Relaxed structures from a DFT study of interstitial O in amorphous Ga-Zn oxide (Ga:Zn = 5:1)

They can include metastable forms and reference structures, such as a clean host or a free molecule. Learned potentials proposed many of the starting structures, and made any amorphous part.

A periodic cell (Ga60O103Zn12), relaxed in r2SCAN:
175
Lattice="12.8299 0 0 0 12.8299 0 0 0 12.8299" pbc="T T T"
O 9.525 8.498 0.035
Ga 5.526 3.683 0.131
Ga 1.184 7.638 0.133
O 10.08 4.746 0.225
O 12.208 6.636 0.253
Ga 5.527 6.953 0.41
O 0.145 4.019 0.457
Ga 11.216 8.209 0.545
O 3.103 3.281 0.628
O 3.846 0.723 0.664
O 0.066 11.664 0.69
Ga 0.316 2.215 0.819
O 4.793 5.267 0.795
O 11.454 1.529 0.932
O 4.17 8.043 0.938
Ga 8.569 4.101 1.047
Ga 3.789 11.813 1.014
Ga 7.236 1.317 1.112
Ga 2.967 5.072 1.104
O 5.545 11.143 1.17
Ga 8.845 11.418 1.209
O 8.878 2.275 1.323
Ga 11.674 5.069 1.312
Ga 8.401 8.278 1.442
O 5.922 2.543 1.512
O 2.801 10.363 1.514
Ga 11.503 12.568 1.458
O 6.859 7.232 1.614
Zn 0.855 10.079 1.792
Ga 3.25 1.89 1.867
O 1.528 8.047 1.945
O 7.61 12.627 2.049
O 7.995 9.961 2.135
O 1.426 1.552 2.177
O 11.291 8.759 2.333
O 10.313 11.482 2.402
O 9.144 6.951 2.543
Zn 3.579 8.824 2.608
Zn 10.304 2.147 2.712
O 11.101 3.89 2.723
O 7.933 4.504 2.666
O 2.21 5.241 2.762
Ga 6.581 11.045 2.802
O 12.133 6.147 2.934
Ga 1.082 6.697 3.103
Ga 7.388 6.209 3.169
O 11.95 0.583 3.343
Zn 6.313 3.469 3.259
O 3.776 2.589 3.457
Ga 10.639 7.442 3.464
O 12.815 10.499 3.492
O 4.433 12.554 3.566
O 5.349 9.862 3.7
Ga 10.969 10.281 3.651
Ga 0.834 1.049 3.896
O 5.867 5.199 3.905
Zn 2.301 3.813 4.115
O 2.771 9.855 4.236
O 9.46 1.166 4.281
O 6.394 1.835 4.292
Ga 11.395 4.747 4.336
O 4.206 7.438 4.408
Ga 4.623 1.302 4.502
O 7.202 11.708 4.515
Ga 7.744 0.647 4.623
O 7.283 7.423 4.589
O 10.061 8.935 4.587
Ga 4.176 11.071 4.587
O 0.872 2.688 4.653
O 1.377 7.234 4.803
Ga 1.179 10.773 4.787
O 1.724 12.524 4.825
Ga 11.008 0.414 4.944
O 10.476 6.277 4.932
Ga 5.737 8.512 5.009
Ga 4.674 5.764 5.112
O 10.957 11.449 5.357
Ga 2.747 8.379 5.531
O 10.707 3.507 5.574
O 3.366 4.57 5.617
O 0.028 4.908 5.556
Ga 8.563 8.428 5.569
O 7.052 9.403 6.022
O 12.308 1.097 6.108
O 3.764 1.533 6.154
Ga 12.59 3.067 6.22
O 1.291 9.696 6.264
Ga 1.172 6.093 6.361
O 4.416 8.895 6.427
Ga 7.212 11.318 6.397
O 4.215 11.515 6.369
O 7.406 0.409 6.517
Ga 10.902 6.74 6.634
Zn 2.7 12.772 6.62
Ga 3.588 3.211 6.878
O 5.386 6.151 6.872
O 5.953 3.278 7.04
O 2.555 7.172 7.018
O 9.46 7.804 7.078
O 8.821 10.634 7.144
Ga 10.534 11.167 7.148
O 1.547 3.302 7.222
O 12.613 7.221 7.191
Ga 9.956 3.851 7.289
Ga 7.113 1.914 7.521
O 8.361 5.247 7.483
Ga 0.244 8.959 7.544
Ga 6.599 4.927 7.61
O 1.397 4.65 7.816
Ga 4.657 10.234 7.812
O 1.224 12.255 7.817
Ga 12.534 0.555 7.882
O 8.822 2.487 7.905
O 11.569 2.898 7.913
Ga 4.211 7.224 7.892
O 10.74 5.479 7.99
O 11.528 9.865 8.035
O 6.409 10.821 8.1
O 10.864 12.675 8.142
Ga 7.833 9.614 8.446
O 3.754 3.518 8.684
Ga 9.063 6.638 8.707
O 7.527 7.844 8.973
O 4.621 8.684 8.958
O 1.282 9.185 9.04
Zn 9.793 1.271 9.063
Ga 1.715 10.953 9.062
O 3.545 11.249 9.051
O 6.325 1.62 9.243
Zn 12.077 6.208 9.332
Ga 2.495 4.857 9.383
O 3.605 6.311 9.426
O 0.099 1.294 9.539
O 6.329 4.64 9.488
Ga 5.277 3.126 9.624
O 10.641 7.518 9.614
Zn 12.081 2.978 9.746
Ga 10.667 9.306 9.655
O 8.986 10.042 9.818
Zn 2.297 7.714 9.994
O 1.015 6.172 10.096
O 8.776 12.82 10.117
Zn 5.976 8.136 10.236
O 8.939 5.474 10.351
O 3.081 0.91 10.495
Ga 7.11 0.594 10.591
Ga 4.054 12.163 10.587
Ga 1.24 0.568 10.722
O 11.909 4.643 10.704
O 0.999 11.571 10.688
O 10.187 2.548 10.796
O 1.958 3.785 10.809
O 11.141 10.577 10.949
Ga 7.221 5.343 10.96
O 5.849 12.138 10.958
Ga 9.392 11.378 11.149
Ga 10.152 4.379 11.228
O 4.772 2.999 11.405
O 6.202 6.721 11.539
Ga 2.957 2.447 11.73
Ga 0.728 4.968 11.671
O 2.276 8.541 11.721
O 5.472 9.289 11.74
Ga 12.681 10.773 11.925
O 3.556 11.182 12.046
O 7.556 1.357 12.156
O 1.263 1.592 12.21
Ga 6.232 10.84 12.289
Zn 9.714 1.469 12.375
O 8.033 10.941 12.373
O 7.267 4.279 12.494
Ga 3.708 9.35 12.489
O 1.983 5.963 12.687
O 12.749 9.119 12.749
O 10.055 12.362 12.801

A periodic cell (Ga60O103Zn12), relaxed in HSE06:
175
Lattice="12.8299 0 0 0 12.8299 0 0 0 12.8299" pbc="T T T"
Ga 5.506 3.689 0.139
Ga 1.199 7.645 0.132
O 9.536 8.486 0.053
O 10.079 4.745 0.231
O 12.216 6.646 0.254
Ga 5.527 6.946 0.427
O 0.144 4.02 0.454
O 3.121 3.266 0.626
Ga 11.228 8.213 0.552
O 3.843 0.698 0.665
O 0.024 11.679 0.668
Ga 0.306 2.215 0.815
O 4.765 5.28 0.791
O 11.447 1.536 0.937
O 4.226 8.145 0.879
Ga 8.563 4.108 1.046
Ga 3.774 11.789 1.018
Ga 7.236 1.33 1.113
Ga 2.942 5.049 1.102
O 5.531 11.121 1.168
Ga 8.835 11.422 1.214
O 8.873 2.286 1.329
Ga 11.682 5.075 1.312
Ga 11.476 12.577 1.45
O 5.931 2.557 1.513
Ga 8.404 8.283 1.451
O 6.868 7.221 1.615
O 2.708 10.515 1.685
Zn 0.806 10.123 1.79
Ga 3.239 1.864 1.859
O 1.565 8.041 1.935
O 7.589 12.624 2.025
O 7.983 9.966 2.128
O 1.414 1.557 2.17
O 11.297 8.767 2.333
O 10.304 11.485 2.401
Zn 3.524 8.915 2.53
O 9.143 6.97 2.56
Zn 10.3 2.169 2.722
O 11.116 3.905 2.728
O 7.952 4.516 2.669
O 2.195 5.222 2.755
Ga 6.572 11.05 2.807
O 12.144 6.162 2.921
Ga 1.095 6.696 3.095
Ga 7.394 6.212 3.178
O 11.945 0.587 3.347
Zn 6.347 3.469 3.268
O 3.759 2.554 3.449
Ga 10.649 7.452 3.46
O 12.797 10.496 3.515
O 4.467 12.547 3.607
O 5.353 9.866 3.707
Ga 10.957 10.295 3.662
Ga 0.833 1.039 3.887
O 5.889 5.194 3.914
Zn 2.307 3.799 4.122
O 9.458 1.176 4.293
O 6.401 1.843 4.307
Ga 11.412 4.756 4.337
O 2.787 9.834 4.268
O 4.227 7.413 4.437
Ga 4.631 1.305 4.509
O 7.213 11.722 4.513
Ga 7.746 0.657 4.645
O 7.282 7.421 4.595
O 10.055 8.941 4.578
Ga 4.181 11.06 4.601
O 0.879 2.664 4.665
O 1.391 7.226 4.792
Ga 1.195 10.755 4.775
O 1.713 12.513 4.82
Ga 11.008 0.422 4.944
O 10.511 6.29 4.927
Ga 5.736 8.508 5.004
Ga 4.699 5.749 5.127
O 10.926 11.464 5.359
O 0.054 4.897 5.537
Ga 2.771 8.355 5.521
O 10.718 3.524 5.577
O 3.402 4.539 5.609
Ga 8.56 8.429 5.557
O 7.06 9.412 6
O 12.293 1.097 6.125
O 3.774 1.528 6.16
Ga 12.593 3.065 6.218
O 1.279 9.692 6.256
Ga 1.16 6.106 6.352
O 4.43 8.879 6.436
Ga 7.215 11.313 6.389
O 4.198 11.489 6.386
O 7.401 0.406 6.527
Ga 10.898 6.749 6.634
Zn 2.7 12.765 6.606
Ga 3.58 3.199 6.883
O 5.394 6.132 6.889
O 2.554 7.166 7.008
O 5.972 3.273 7.067
O 9.453 7.799 7.062
O 8.818 10.641 7.146
Ga 10.529 11.17 7.146
O 1.552 3.322 7.223
O 12.608 7.23 7.174
Ga 9.965 3.849 7.289
Ga 7.122 1.909 7.534
O 8.365 5.237 7.504
Ga 0.234 8.968 7.528
Ga 6.606 4.919 7.628
O 1.421 4.646 7.791
Ga 4.659 10.216 7.819
O 1.231 12.255 7.828
Ga 12.539 0.541 7.885
O 8.835 2.477 7.897
O 11.578 2.92 7.909
Ga 4.208 7.214 7.88
O 10.736 5.487 7.981
O 11.515 9.862 8.027
O 6.41 10.806 8.089
O 10.871 12.664 8.151
Ga 7.841 9.622 8.439
O 3.756 3.503 8.687
Ga 9.067 6.633 8.703
O 7.553 7.851 8.957
O 4.624 8.662 8.953
O 1.263 9.192 9.027
Zn 9.782 1.251 9.059
Ga 1.716 10.952 9.065
O 3.546 11.221 9.084
O 6.338 1.631 9.258
Zn 12.056 6.196 9.341
Ga 2.491 4.843 9.373
O 3.584 6.302 9.405
O 0.097 1.289 9.536
O 6.328 4.644 9.506
Ga 5.281 3.129 9.627
O 10.633 7.522 9.601
Ga 10.659 9.308 9.646
Zn 12.055 2.964 9.751
O 8.987 10.05 9.812
Zn 2.253 7.691 9.949
O 0.999 6.151 10.09
O 8.764 12.82 10.133
Zn 6.019 8.107 10.198
O 8.934 5.477 10.366
O 3.071 0.888 10.519
Ga 7.103 0.604 10.607
Ga 4.04 12.145 10.616
Ga 1.229 0.568 10.726
O 11.902 4.637 10.713
O 0.992 11.572 10.689
O 10.184 2.556 10.8
O 1.964 3.788 10.811
Ga 7.219 5.346 10.976
O 11.133 10.565 10.95
O 5.828 12.174 11.001
Ga 10.149 4.384 11.237
Ga 9.389 11.376 11.152
O 4.769 3.002 11.406
O 6.197 6.725 11.552
O 5.531 9.339 11.626
Ga 2.955 2.445 11.726
Ga 0.727 4.965 11.666
O 2.29 8.506 11.687
Ga 12.67 10.774 11.918
O 3.544 11.126 12.064
O 7.561 1.369 12.162
O 1.254 1.601 12.204
Ga 3.792 9.289 12.302
Ga 6.244 10.861 12.3
Zn 9.704 1.474 12.378
O 8.039 10.937 12.376
O 7.249 4.292 12.51
O 1.973 5.958 12.693
O 12.768 9.128 12.756
O 10.041 12.367 12.804

A periodic cell (Ga60O103Zn12, charge -1, net moment 1 μB), relaxed in r2SCAN:
175
Lattice="12.8299 0 0 0 12.8299 0 0 0 12.8299" pbc="T T T"
O 10.032 12.346 0.005
Ga 5.508 3.675 0.075
Ga 1.177 7.635 0.122
O 9.508 8.482 0.055
O 10.095 4.697 0.173
O 12.192 6.618 0.255
Ga 5.542 6.963 0.407
O 0.144 4.025 0.451
Ga 11.204 8.196 0.544
O 3.123 3.297 0.582
O 3.91 0.709 0.686
O 0.049 11.642 0.694
Ga 0.299 2.214 0.786
O 4.812 5.271 0.772
O 11.44 1.527 0.938
Ga 8.566 4.095 1.002
O 4.166 8.025 0.962
Ga 7.172 1.304 1.149
Ga 2.99 5.088 1.098
Ga 3.793 11.811 1.05
O 5.538 11.109 1.19
Ga 8.822 11.409 1.237
O 8.824 2.265 1.34
Ga 11.652 5.053 1.299
O 5.876 2.562 1.491
Ga 8.395 8.274 1.472
O 2.798 10.357 1.533
Ga 11.492 12.557 1.469
O 6.841 7.246 1.648
Ga 3.249 1.902 1.822
Zn 0.84 10.061 1.797
O 1.509 8.044 1.949
O 1.434 1.509 2.111
O 7.585 12.618 2.084
O 7.983 9.952 2.169
O 11.289 8.739 2.334
O 10.3 11.457 2.415
O 7.885 4.516 2.608
O 9.136 6.936 2.564
Zn 3.576 8.808 2.629
Zn 10.278 2.167 2.695
O 11.069 3.905 2.715
O 2.245 5.264 2.758
Ga 6.559 11.031 2.831
O 12.15 6.128 2.939
Ga 1.091 6.7 3.132
Zn 6.287 3.475 3.231
Ga 7.365 6.2 3.184
O 11.968 0.509 3.297
O 3.756 2.569 3.439
Ga 10.645 7.423 3.469
O 12.807 10.469 3.509
O 4.469 12.514 3.568
O 5.343 9.836 3.738
Ga 10.958 10.265 3.668
Ga 0.841 1.012 3.834
O 5.85 5.172 3.962
Zn 2.293 3.822 4.075
O 9.466 1.151 4.234
O 6.4 1.817 4.231
O 2.765 9.824 4.248
Ga 11.439 4.747 4.332
Ga 4.633 1.29 4.477
O 0.821 2.699 4.48
O 4.198 7.403 4.455
O 7.201 11.698 4.535
Ga 7.75 0.642 4.602
O 7.275 7.407 4.612
O 10.049 8.914 4.582
Ga 4.161 11.052 4.61
O 1.362 7.206 4.845
Ga 1.181 10.765 4.789
O 1.755 12.511 4.775
Ga 11.005 0.379 4.891
O 10.514 6.268 4.944
Ga 5.732 8.487 5.052
Ga 4.629 5.714 5.167
O 10.918 11.433 5.365
O 10.732 3.49 5.53
Ga 2.729 8.347 5.549
O 0.094 4.867 5.559
Ga 8.564 8.414 5.579
O 3.265 4.546 5.655
O 12.32 1.047 6.004
O 3.819 1.506 6.137
Ga 12.658 3.006 6.113
O 7.066 9.393 6.054
O 1.285 9.709 6.277
Ga 7.242 11.334 6.409
O 4.157 11.505 6.384
O 7.468 0.428 6.502
Ga 1.152 6.054 6.48
O 4.408 8.888 6.456
Zn 2.662 12.812 6.615
Ga 10.893 6.733 6.655
Ga 3.298 3.116 6.87
O 5.363 6.139 6.898
O 6.097 3.271 7.093
O 2.555 7.164 7.052
O 9.466 7.813 7.088
O 1.479 2.728 7.176
O 12.592 7.256 7.204
O 8.834 10.663 7.179
Ga 10.541 11.248 7.188
Ga 10.069 3.804 7.279
Ga 7.246 1.923 7.547
O 8.389 5.298 7.489
Ga 6.639 4.946 7.606
Ga 0.218 8.992 7.552
O 11.685 2.823 7.825
Ga 4.64 10.264 7.827
O 1.189 12.334 7.813
Ga 12.52 0.746 7.866
O 8.946 2.485 7.947
Ga 4.222 7.264 7.909
O 10.802 5.432 7.971
O 1.208 4.806 8.067
O 11.508 9.901 8.051
O 6.4 10.848 8.088
O 10.896 12.75 8.167
Ga 7.816 9.624 8.444
O 3.758 3.558 8.612
Ga 9.043 6.64 8.724
O 7.509 7.854 8.97
O 4.641 8.719 8.979
O 1.267 9.245 9.038
Ga 1.676 11.023 9.035
O 3.517 11.268 9.065
Zn 9.911 1.337 9.233
O 6.378 1.622 9.243
Zn 0.024 3.374 9.252
Ga 2.571 4.904 9.339
Zn 12.07 6.249 9.355
Ga 5.311 3.135 9.519
O 6.321 4.686 9.487
O 3.591 6.388 9.476
O 0.101 1.426 9.559
O 10.603 7.525 9.593
Ga 10.636 9.315 9.649
O 8.95 10.027 9.843
Zn 2.257 7.786 10.014
O 8.775 12.798 10.13
O 8.981 5.448 10.343
O 0.904 6.38 10.29
Zn 5.984 8.138 10.259
O 3.067 0.929 10.478
Ga 7.11 0.573 10.593
O 11.959 4.563 10.604
Ga 4.029 12.176 10.605
Ga 1.204 0.612 10.7
O 1.904 3.838 10.729
O 0.966 11.612 10.685
O 9.985 2.49 10.869
O 5.837 12.108 10.932
Ga 7.263 5.331 10.952
O 11.117 10.565 10.963
Ga 10.22 4.275 11.15
Ga 9.368 11.367 11.171
O 4.746 3.052 11.318
O 6.268 6.73 11.557
Ga 2.939 2.504 11.66
Ga 0.679 5.031 11.677
O 2.274 8.583 11.756
O 5.467 9.271 11.779
Ga 12.672 10.769 11.918
O 3.562 11.193 12.073
O 7.471 1.281 12.2
O 1.292 1.622 12.2
Ga 6.214 10.844 12.294
Zn 9.644 1.44 12.427
O 8.015 10.92 12.4
O 7.258 4.245 12.462
Ga 3.708 9.36 12.534
O 1.989 5.964 12.701
O 12.73 9.105 12.737

A periodic cell (Ga60O103Zn12, charge -1, net moment 1 μB), relaxed in HSE06:
175
Lattice="12.8299 0 0 0 12.8299 0 0 0 12.8299" pbc="T T T"
O 10.026 12.338 0.007
Ga 5.496 3.674 0.088
Ga 1.165 7.625 0.111
O 9.51 8.482 0.085
O 10.089 4.688 0.177
O 12.176 6.623 0.279
O 0.129 4.025 0.432
Ga 5.541 6.953 0.42
O 3.123 3.292 0.574
Ga 11.204 8.199 0.568
O 3.898 0.697 0.698
O 0.035 11.645 0.679
Ga 0.284 2.217 0.77
O 4.795 5.269 0.772
O 11.436 1.518 0.938
Ga 8.558 4.095 1.001
O 4.187 8.046 0.951
Ga 3.794 11.8 1.044
Ga 2.975 5.08 1.094
Ga 7.177 1.309 1.152
O 5.538 11.114 1.188
Ga 8.815 11.409 1.242
O 8.823 2.272 1.344
Ga 11.65 5.052 1.298
O 5.888 2.568 1.495
Ga 8.39 8.28 1.491
O 2.785 10.367 1.534
Ga 11.487 12.55 1.466
O 6.85 7.234 1.647
Ga 3.226 1.895 1.811
Zn 0.83 10.057 1.784
O 1.513 8.028 1.939
O 1.415 1.513 2.093
O 7.58 12.618 2.074
O 7.971 9.96 2.172
O 11.288 8.733 2.354
O 10.3 11.45 2.41
O 7.903 4.528 2.611
O 9.128 6.955 2.592
Zn 3.557 8.818 2.607
Zn 10.278 2.178 2.698
O 11.09 3.906 2.72
O 2.232 5.253 2.75
Ga 6.552 11.046 2.836
O 12.147 6.131 2.944
Ga 1.089 6.693 3.127
Zn 6.316 3.48 3.238
Ga 7.37 6.207 3.194
O 11.97 0.503 3.293
O 3.749 2.541 3.423
Ga 10.644 7.421 3.487
O 12.803 10.473 3.502
O 4.483 12.499 3.575
O 5.346 9.844 3.742
Ga 10.957 10.262 3.666
Ga 0.847 0.995 3.816
O 5.875 5.178 3.97
Zn 2.316 3.82 4.079
O 9.476 1.154 4.245
O 6.408 1.819 4.233
O 2.768 9.814 4.247
Ga 11.465 4.752 4.333
Ga 4.643 1.28 4.457
O 0.863 2.667 4.484
O 4.208 7.398 4.462
O 7.197 11.723 4.539
Ga 7.76 0.657 4.618
O 7.266 7.416 4.621
O 10.043 8.918 4.585
Ga 4.158 11.043 4.612
O 1.364 7.199 4.837
Ga 1.183 10.751 4.774
O 1.756 12.494 4.757
Ga 11.018 0.377 4.887
O 10.538 6.263 4.956
Ga 5.729 8.499 5.052
Ga 4.659 5.722 5.173
O 10.909 11.438 5.364
O 10.778 3.477 5.521
O 0.14 4.847 5.529
Ga 2.73 8.332 5.535
O 3.337 4.514 5.634
Ga 8.555 8.425 5.576
O 12.338 1.033 6
O 7.066 9.415 6.041
O 3.843 1.488 6.123
Ga 12.702 2.992 6.09
O 1.265 9.697 6.256
Ga 7.24 11.347 6.405
O 4.143 11.486 6.383
O 7.478 0.446 6.511
Ga 1.124 6.063 6.49
O 4.403 8.884 6.451
Zn 2.663 12.8 6.596
Ga 10.858 6.728 6.676
Ga 3.379 3.107 6.851
O 5.345 6.138 6.919
O 2.544 7.159 7.034
O 6.127 3.286 7.101
O 9.449 7.824 7.082
O 1.541 2.757 7.164
O 12.568 7.258 7.194
O 8.826 10.686 7.186
Ga 10.537 11.25 7.183
Ga 10.153 3.76 7.273
O 8.356 5.364 7.534
Ga 0.207 8.991 7.537
Ga 7.272 1.943 7.552
Ga 6.628 4.965 7.634
O 11.749 2.798 7.803
Ga 4.634 10.257 7.824
O 1.194 12.333 7.812
Ga 12.521 0.738 7.863
O 8.979 2.498 7.94
O 10.816 5.394 7.947
Ga 4.194 7.269 7.906
O 11.499 9.901 8.044
O 1.233 4.79 8.052
O 6.389 10.858 8.075
O 10.897 12.75 8.16
Ga 7.809 9.66 8.449
O 3.799 3.528 8.607
Ga 8.987 6.681 8.742
O 7.494 7.904 8.986
O 4.633 8.713 8.966
O 1.26 9.251 9.014
Ga 1.676 11.023 9.033
O 3.516 11.263 9.071
Zn 9.903 1.325 9.245
O 6.416 1.638 9.254
Zn 0.047 3.372 9.258
Ga 2.608 4.856 9.294
Zn 12.012 6.24 9.383
O 0.125 1.418 9.548
Ga 5.336 3.128 9.548
O 6.311 4.691 9.512
O 3.538 6.386 9.459
O 10.556 7.532 9.562
Ga 10.624 9.322 9.634
O 8.952 10.047 9.839
Zn 2.193 7.764 10.019
O 8.777 12.794 10.15
Zn 5.969 8.146 10.264
O 8.971 5.46 10.368
O 0.797 6.447 10.369
O 3.066 0.921 10.493
Ga 7.115 0.571 10.605
O 11.945 4.54 10.598
Ga 4.028 12.169 10.608
Ga 1.207 0.603 10.701
O 1.908 3.856 10.71
O 0.959 11.608 10.682
O 9.976 2.489 10.874
O 5.833 12.121 10.942
Ga 7.258 5.34 10.973
O 11.115 10.549 10.962
Ga 10.208 4.271 11.154
Ga 9.371 11.361 11.184
O 4.741 3.047 11.329
O 6.254 6.734 11.567
Ga 2.929 2.511 11.651
Ga 0.669 5.041 11.662
O 2.273 8.574 11.76
O 5.462 9.295 11.76
Ga 12.667 10.761 11.914
O 3.561 11.187 12.071
O 7.471 1.282 12.207
O 1.281 1.638 12.183
Ga 6.214 10.851 12.298
Zn 9.642 1.437 12.435
O 8.013 10.92 12.404
O 7.242 4.252 12.476
Ga 3.711 9.353 12.511
O 1.976 5.955 12.707
O 12.727 9.108 12.754

A periodic cell (Ga60O103Zn12, charge -1, net moment 1 μB), relaxed in HSE06:
175
Lattice="12.8299 0 0 0 12.8299 0 0 0 12.8299" pbc="T T T"
O 10.018 12.352 0.012
Ga 5.484 3.684 0.095
Ga 1.182 7.64 0.106
O 9.513 8.481 0.079
O 10.093 4.694 0.175
O 12.188 6.635 0.274
O 0.14 4.034 0.439
Ga 5.542 6.955 0.43
O 3.14 3.286 0.578
Ga 11.21 8.206 0.56
O 3.905 0.684 0.68
O 0.003 11.668 0.665
Ga 0.284 2.223 0.777
O 4.78 5.286 0.78
O 11.429 1.539 0.947
O 4.224 8.139 0.896
Ga 8.561 4.101 0.999
Ga 3.769 11.786 1.047
Ga 7.169 1.316 1.149
Ga 2.961 5.067 1.098
O 5.517 11.092 1.185
Ga 8.81 11.416 1.248
O 8.816 2.277 1.345
Ga 11.657 5.064 1.297
O 5.882 2.575 1.5
Ga 8.394 8.285 1.489
Ga 11.466 12.571 1.467
O 6.853 7.231 1.649
O 2.682 10.529 1.711
Ga 3.238 1.876 1.807
Zn 0.776 10.106 1.787
O 1.544 8.036 1.934
O 1.422 1.517 2.093
O 7.56 12.619 2.065
O 7.963 9.962 2.165
O 11.291 8.749 2.342
O 10.29 11.462 2.418
Zn 3.479 8.904 2.525
O 7.916 4.529 2.614
O 9.136 6.96 2.586
Zn 10.269 2.197 2.702
O 11.091 3.92 2.718
O 2.227 5.244 2.754
Ga 6.538 11.047 2.839
O 12.158 6.144 2.936
Ga 1.103 6.699 3.125
Zn 6.336 3.474 3.244
Ga 7.379 6.204 3.196
O 11.975 0.501 3.295
O 3.743 2.519 3.427
Ga 10.654 7.434 3.474
O 12.785 10.468 3.529
O 4.526 12.49 3.6
O 5.352 9.839 3.749
Ga 10.943 10.28 3.681
Ga 0.854 0.993 3.814
O 5.889 5.165 3.977
Zn 2.314 3.806 4.081
O 9.475 1.163 4.241
O 6.416 1.82 4.241
Ga 11.463 4.761 4.331
O 2.78 9.787 4.273
Ga 4.652 1.277 4.469
O 0.85 2.666 4.488
O 4.223 7.37 4.489
O 7.225 11.711 4.535
Ga 7.764 0.649 4.62
O 7.275 7.408 4.62
O 10.043 8.921 4.58
Ga 4.162 11.031 4.618
O 1.371 7.192 4.839
Ga 1.198 10.74 4.769
O 1.761 12.49 4.757
Ga 11.017 0.385 4.884
O 10.547 6.277 4.945
Ga 5.73 8.486 5.045
Ga 4.672 5.7 5.184
O 10.885 11.451 5.367
O 10.757 3.497 5.522
O 0.13 4.85 5.537
Ga 2.753 8.308 5.533
O 3.338 4.499 5.637
Ga 8.559 8.418 5.572
O 12.326 1.039 6.008
O 7.07 9.403 6.041
O 3.841 1.48 6.13
Ga 12.678 2.997 6.094
O 1.266 9.705 6.264
Ga 7.241 11.333 6.401
O 4.139 11.47 6.394
O 7.472 0.431 6.511
Ga 1.131 6.058 6.492
O 4.418 8.867 6.466
Zn 2.664 12.788 6.595
Ga 10.879 6.734 6.663
Ga 3.368 3.096 6.857
O 5.361 6.118 6.929
O 2.549 7.151 7.041
O 6.12 3.271 7.104
O 9.457 7.81 7.074
O 1.526 2.748 7.163
O 12.579 7.26 7.196
O 8.827 10.678 7.187
Ga 10.533 11.256 7.187
Ga 10.11 3.784 7.27
O 8.38 5.313 7.516
Ga 0.203 9 7.531
Ga 7.264 1.926 7.553
Ga 6.642 4.943 7.632
O 11.72 2.817 7.802
Ga 4.636 10.242 7.833
O 1.196 12.339 7.82
Ga 12.52 0.739 7.865
O 8.968 2.486 7.937
Ga 4.207 7.256 7.903
O 10.807 5.416 7.956
O 11.49 9.9 8.043
O 1.234 4.784 8.052
O 6.391 10.842 8.077
O 10.9 12.748 8.172
Ga 7.815 9.645 8.439
O 3.793 3.514 8.611
Ga 9.021 6.65 8.723
O 7.519 7.874 8.953
O 4.634 8.695 8.978
O 1.246 9.254 9.017
Ga 1.674 11.024 9.034
O 3.515 11.245 9.093
Zn 9.901 1.328 9.243
Zn 0.029 3.381 9.245
O 6.406 1.632 9.254
Ga 2.606 4.847 9.296
Zn 12.016 6.246 9.385
O 0.116 1.431 9.545
Ga 5.335 3.127 9.547
O 6.321 4.685 9.511
O 3.543 6.372 9.455
O 10.561 7.533 9.572
Ga 10.617 9.321 9.634
O 8.941 10.039 9.842
Zn 2.183 7.749 9.974
O 8.767 12.795 10.148
Zn 6.022 8.114 10.223
O 8.971 5.452 10.362
O 0.801 6.439 10.365
O 3.058 0.912 10.505
Ga 7.109 0.579 10.609
O 11.948 4.541 10.602
Ga 4.013 12.162 10.63
Ga 1.194 0.614 10.7
O 1.916 3.857 10.721
O 0.955 11.616 10.681
O 9.976 2.49 10.873
Ga 7.259 5.338 10.975
O 11.106 10.55 10.961
O 5.813 12.148 10.973
Ga 10.212 4.271 11.155
Ga 9.366 11.364 11.18
O 4.742 3.052 11.33
O 6.25 6.732 11.569
Ga 2.931 2.507 11.655
Ga 0.675 5.043 11.664
O 2.284 8.558 11.719
O 5.533 9.329 11.659
Ga 12.658 10.773 11.908
O 3.545 11.138 12.084
O 7.472 1.296 12.206
O 1.276 1.643 12.186
Ga 3.796 9.299 12.326
Ga 6.226 10.872 12.309
Zn 9.634 1.445 12.434
O 8.02 10.926 12.408
O 7.235 4.262 12.485
O 1.982 5.963 12.709
O 12.745 9.122 12.755
